Relaxed surfaces of ZnPd6In7Rh2 (P4/mmm)

Miller indices refer to the conventional cell with roughly a = 3.2 Å, c = 26.0 Å. A slab's termination, or an adsorbate's site, needn't be the most stable one. Unless it was free, the lattice is the bulk crystal's, which may come from another functional.

A (108) slab with H added as an adsorbate (1 H, 56 In, 48 Pd, 16 Rh and 8 Zn atoms), relaxed in RPBE with the first 64 atoms held:
129
Lattice="6.565 0 0 0 37.2802 0 0 0 21.5953" pbc="T T F"
In 0 2.225 5.735
In 3.282 2.225 5.735
In 0 7.027 5.813
In 3.282 7.027 5.813
In 0 20.871 5.814
In 3.282 20.871 5.814
In 0 11.785 5.926
In 3.282 11.785 5.926
In 0 16.307 5.864
In 3.282 16.307 5.864
In 0 25.665 5.918
In 3.282 25.665 5.918
In 0 30.373 5.962
In 3.282 30.373 5.962
Pd 1.641 37.08 6.049
Pd 4.924 37.08 6.049
Pd 1.641 4.637 6.097
Pd 4.924 4.637 6.097
Zn 0 34.823 6.086
Zn 3.282 34.823 6.086
Pd 1.641 9.397 6.171
Pd 4.924 9.397 6.171
Rh 1.641 14.034 6.209
Rh 4.924 14.034 6.209
Rh 1.641 18.601 6.187
Rh 4.924 18.601 6.187
Pd 1.641 23.264 6.182
Pd 4.924 23.264 6.182
Pd 1.641 28.026 6.255
Pd 4.924 28.026 6.255
Pd 1.641 32.664 6.314
Pd 4.924 32.664 6.314
Pd 1.641 34.852 8.25
Pd 4.924 34.852 8.25
Pd 1.641 2.263 8.28
Pd 4.924 2.263 8.28
In 0 4.65 8.338
In 3.282 4.65 8.338
In 0 18.642 8.35
In 3.282 18.642 8.35
In 0 37.19 8.257
In 3.282 37.19 8.257
Pd 1.641 7.046 8.402
Pd 4.924 7.046 8.402
In 0 9.389 8.416
In 3.282 9.389 8.416
Rh 1.641 11.707 8.403
Rh 4.924 11.707 8.403
In 0 14.016 8.383
In 3.282 14.016 8.383
Rh 1.641 16.325 8.362
Rh 4.924 16.325 8.362
Pd 1.641 20.986 8.363
Pd 4.924 20.986 8.363
In 0 23.381 8.428
In 3.282 23.381 8.428
Zn 0 32.656 8.383
Zn 3.282 32.656 8.383
Pd 1.641 25.769 8.485
Pd 4.924 25.769 8.485
In 0 28.122 8.508
In 3.282 28.122 8.508
Pd 1.641 30.46 8.515
Pd 4.924 30.46 8.515
Pd 1.642 0.001 10.531
Pd 4.923 0.001 10.531
Pd 1.639 32.637 10.492
Pd 4.926 32.637 10.492
Pd 1.641 4.685 10.649
Pd 4.924 4.685 10.649
Pd 1.648 18.697 10.64
Pd 4.917 18.697 10.64
In 0 2.34 10.713
In 3.282 2.34 10.713
In 0 7.062 10.731
In 3.282 7.062 10.73
Rh 1.641 9.372 10.669
Rh 4.924 9.372 10.669
In 0 11.701 10.669
In 3.282 11.701 10.669
Rh 1.641 14.041 10.656
Rh 4.924 14.041 10.656
In 0 16.329 10.66
In 3.282 16.326 10.662
Pd 1.624 23.393 10.738
Pd 4.941 23.393 10.738
Zn 0 30.437 10.656
Zn 3.282 30.447 10.654
In 0 34.941 10.652
In 3.282 34.941 10.652
In 0 21.021 10.783
In 3.282 21.056 10.784
In 0 25.746 10.789
Pd 1.639 28.138 10.794
Pd 4.926 28.138 10.794
In 3.282 25.737 10.918
Pd 1.637 30.37 12.714
Pd 4.927 30.37 12.714
Rh 1.641 11.676 12.837
Rh 4.924 11.676 12.837
Rh 1.642 7.124 12.888
Rh 4.923 7.124 12.888
Pd 1.636 16.304 12.909
Pd 4.929 16.304 12.909
Zn 3.282 28.211 12.926
Pd 1.642 35.013 12.899
Pd 4.923 35.013 12.899
Pd 1.64 2.484 12.967
Pd 4.925 2.484 12.967
Pd 1.662 21.03 13.04
Pd 4.903 21.03 13.04
Zn 0 28.24 12.965
Pd 1.517 25.868 13.104
Pd 5.048 25.868 13.104
In 0 32.653 13.139
In 3.282 32.65 13.129
In 0 0.09 13.222
In 3.282 0.093 13.227
In 0 9.412 13.202
In 3.282 9.413 13.202
In 0 13.917 13.152
In 3.282 13.918 13.152
In 0 4.865 13.296
In 3.282 4.864 13.294
In 3.282 18.65 13.294
In 0 18.664 13.303
In 0 23.361 13.303
In 3.282 23.473 13.428
H 0 26.474 13.928

A (108) slab with H added as an adsorbate (1 H, 56 In, 48 Pd, 16 Rh and 8 Zn atoms), relaxed in RPBE with the first 64 atoms held:
129
Lattice="6.565 0 0 0 37.2802 0 0 0 21.5953" pbc="T T F"
In 0 2.225 5.735
In 3.282 2.225 5.735
In 0 7.027 5.813
In 3.282 7.027 5.813
In 0 20.871 5.814
In 3.282 20.871 5.814
In 0 11.785 5.926
In 3.282 11.785 5.926
In 0 16.307 5.864
In 3.282 16.307 5.864
In 0 25.665 5.918
In 3.282 25.665 5.918
In 0 30.373 5.962
In 3.282 30.373 5.962
Pd 1.641 37.08 6.049
Pd 4.924 37.08 6.049
Pd 1.641 4.637 6.097
Pd 4.924 4.637 6.097
Zn 0 34.823 6.086
Zn 3.282 34.823 6.086
Pd 1.641 9.397 6.171
Pd 4.924 9.397 6.171
Rh 1.641 14.034 6.209
Rh 4.924 14.034 6.209
Rh 1.641 18.601 6.187
Rh 4.924 18.601 6.187
Pd 1.641 23.264 6.182
Pd 4.924 23.264 6.182
Pd 1.641 28.026 6.255
Pd 4.924 28.026 6.255
Pd 1.641 32.664 6.314
Pd 4.924 32.664 6.314
Pd 1.641 34.852 8.25
Pd 4.924 34.852 8.25
Pd 1.641 2.263 8.28
Pd 4.924 2.263 8.28
In 0 4.65 8.338
In 3.282 4.65 8.338
In 0 18.642 8.35
In 3.282 18.642 8.35
In 0 37.19 8.257
In 3.282 37.19 8.257
Pd 1.641 7.046 8.402
Pd 4.924 7.046 8.402
In 0 9.389 8.416
In 3.282 9.389 8.416
Rh 1.641 11.707 8.403
Rh 4.924 11.707 8.403
In 0 14.016 8.383
In 3.282 14.016 8.383
Rh 1.641 16.325 8.362
Rh 4.924 16.325 8.362
Pd 1.641 20.986 8.363
Pd 4.924 20.986 8.363
In 0 23.381 8.428
In 3.282 23.381 8.428
Zn 0 32.656 8.383
Zn 3.282 32.656 8.383
Pd 1.641 25.769 8.485
Pd 4.924 25.769 8.485
In 0 28.122 8.508
In 3.282 28.122 8.508
Pd 1.641 30.46 8.515
Pd 4.924 30.46 8.515
Pd 1.641 0.042 10.53
Pd 4.924 0.045 10.531
Pd 1.641 32.699 10.475
Pd 4.924 32.696 10.474
Pd 1.641 4.693 10.645
Pd 4.924 4.691 10.646
Pd 4.924 18.602 10.648
Zn 3.289 30.512 10.612
Zn 6.558 30.512 10.612
In 0.001 2.364 10.717
In 3.281 2.364 10.717
In 0 7.047 10.728
In 3.283 7.047 10.728
Rh 1.641 9.342 10.668
Rh 4.924 9.342 10.668
In 0 11.663 10.667
In 3.283 11.663 10.667
Rh 1.641 13.981 10.656
Rh 4.924 13.981 10.654
In 0 16.258 10.662
In 3.283 16.258 10.662
Pd 1.641 18.606 10.657
Pd 1.641 23.312 10.695
Pd 4.924 23.306 10.692
In 3.284 34.993 10.659
In 6.564 34.993 10.659
In 3.287 20.95 10.757
In 6.561 20.95 10.757
Pd 1.641 28.188 10.807
In 0.022 25.748 10.911
In 3.261 25.748 10.911
Pd 4.924 28.098 10.851
Pd 1.641 30.62 12.669
Pd 4.924 30.608 12.676
Rh 1.641 11.593 12.838
Rh 4.924 11.593 12.838
Zn 0.011 28.584 12.839
Zn 3.272 28.584 12.839
Rh 1.641 7.1 12.889
Rh 4.924 7.098 12.889
Pd 1.641 16.123 12.924
Pd 4.924 16.128 12.925
Pd 1.641 35.152 12.916
Pd 4.924 35.154 12.918
Pd 1.641 2.527 12.982
Pd 4.924 2.529 12.982
Pd 1.641 20.7 12.988
Pd 4.924 20.669 13.02
Pd 4.924 25.195 13.009
Pd 1.641 25.059 13.112
In -0.001 9.36 13.22
In 3.283 9.36 13.22
In -0.001 13.801 13.183
In 3.283 13.801 13.183
In 3.285 32.837 13.178
In 6.562 32.837 13.178
In 0.001 0.183 13.254
In 3.282 0.183 13.254
In 0.001 4.868 13.32
In 3.282 4.868 13.32
In 0.007 18.405 13.335
In 3.276 18.405 13.335
In 3.31 22.951 13.438
In 6.538 22.951 13.438
H 1.641 25.358 14.687

A (108) slab (56 In, 48 Pd, 16 Rh and 8 Zn atoms), relaxed in RPBE with the first 64 atoms held:
128
Lattice="6.565 0 0 0 37.2802 0 0 0 21.5953" pbc="T T F"
In 0 2.225 5.735
In 3.282 2.225 5.735
In 0 7.027 5.813
In 3.282 7.027 5.813
In 0 20.871 5.814
In 3.282 20.871 5.814
In 0 11.785 5.926
In 3.282 11.785 5.926
In 0 16.307 5.864
In 3.282 16.307 5.864
In 0 25.665 5.918
In 3.282 25.665 5.918
In 0 30.373 5.962
In 3.282 30.373 5.962
Pd 1.641 37.08 6.049
Pd 4.924 37.08 6.049
Pd 1.641 4.637 6.097
Pd 4.924 4.637 6.097
Zn 0 34.823 6.086
Zn 3.282 34.823 6.086
Pd 1.641 9.397 6.171
Pd 4.924 9.397 6.171
Rh 1.641 14.034 6.209
Rh 4.924 14.034 6.209
Rh 1.641 18.601 6.187
Rh 4.924 18.601 6.187
Pd 1.641 23.264 6.182
Pd 4.924 23.264 6.182
Pd 1.641 28.026 6.255
Pd 4.924 28.026 6.255
Pd 1.641 32.664 6.314
Pd 4.924 32.664 6.314
Pd 1.641 34.852 8.25
Pd 4.924 34.852 8.25
Pd 1.641 2.263 8.28
Pd 4.924 2.263 8.28
In 0 4.65 8.338
In 3.282 4.65 8.338
In 0 18.642 8.35
In 3.282 18.642 8.35
In 0 37.19 8.257
In 3.282 37.19 8.257
Pd 1.641 7.046 8.402
Pd 4.924 7.046 8.402
In 0 9.389 8.416
In 3.282 9.389 8.416
Rh 1.641 11.707 8.403
Rh 4.924 11.707 8.403
In 0 14.016 8.383
In 3.282 14.016 8.383
Rh 1.641 16.325 8.362
Rh 4.924 16.325 8.362
Pd 1.641 20.986 8.363
Pd 4.924 20.986 8.363
In 0 23.381 8.428
In 3.282 23.381 8.428
Zn 0 32.656 8.383
Zn 3.282 32.656 8.383
Pd 1.641 25.769 8.485
Pd 4.924 25.769 8.485
In 0 28.122 8.508
In 3.282 28.122 8.508
Pd 1.641 30.46 8.515
Pd 4.924 30.46 8.515
Pd 1.641 0 10.532
Pd 4.924 0 10.532
Pd 1.641 32.631 10.495
Pd 4.924 32.631 10.495
Pd 1.64 18.696 10.64
Pd 4.925 18.696 10.64
In 0 2.342 10.712
In 3.282 2.342 10.712
Pd 1.641 4.691 10.651
Pd 4.924 4.691 10.651
In 0 7.069 10.733
In 3.282 7.069 10.733
Rh 1.641 9.379 10.67
Rh 4.924 9.379 10.67
In 0 11.708 10.67
In 3.282 11.708 10.67
Rh 1.641 14.048 10.657
Rh 4.924 14.048 10.657
In 0 16.333 10.663
In 3.282 16.334 10.663
Pd 1.643 23.357 10.709
Pd 4.922 23.357 10.709
Zn 0 30.437 10.658
Zn 3.282 30.437 10.657
In 0 34.938 10.651
In 3.282 34.939 10.651
In 0 21.031 10.802
In 3.282 21.03 10.801
In 0 25.726 10.828
In 3.282 25.726 10.831
Pd 1.643 28.138 10.797
Pd 4.922 28.138 10.797
Pd 1.642 30.36 12.72
Pd 4.923 30.36 12.72
Rh 1.642 11.693 12.839
Rh 4.923 11.693 12.839
Rh 1.641 7.136 12.891
Rh 4.924 7.136 12.891
Pd 1.641 16.335 12.909
Pd 4.924 16.335 12.909
Pd 1.641 35.01 12.896
Pd 4.924 35.01 12.896
Pd 1.642 2.491 12.964
Pd 4.923 2.491 12.964
Pd 1.643 21.094 13.049
Pd 4.922 21.094 13.049
Pd 1.635 25.937 13.03
Pd 4.93 25.937 13.03
Zn 0 28.192 12.952
Zn 3.282 28.196 12.952
In 0 32.645 13.132
In 3.282 32.646 13.133
In 0 0.094 13.22
In 3.282 0.094 13.22
In 0 9.426 13.2
In 3.282 9.426 13.201
In 0 13.937 13.152
In 3.282 13.937 13.151
In 0 4.874 13.292
In 3.282 4.874 13.292
In 0 18.698 13.317
In 3.282 18.699 13.32
In 0 23.497 13.381
In 3.282 23.511 13.381
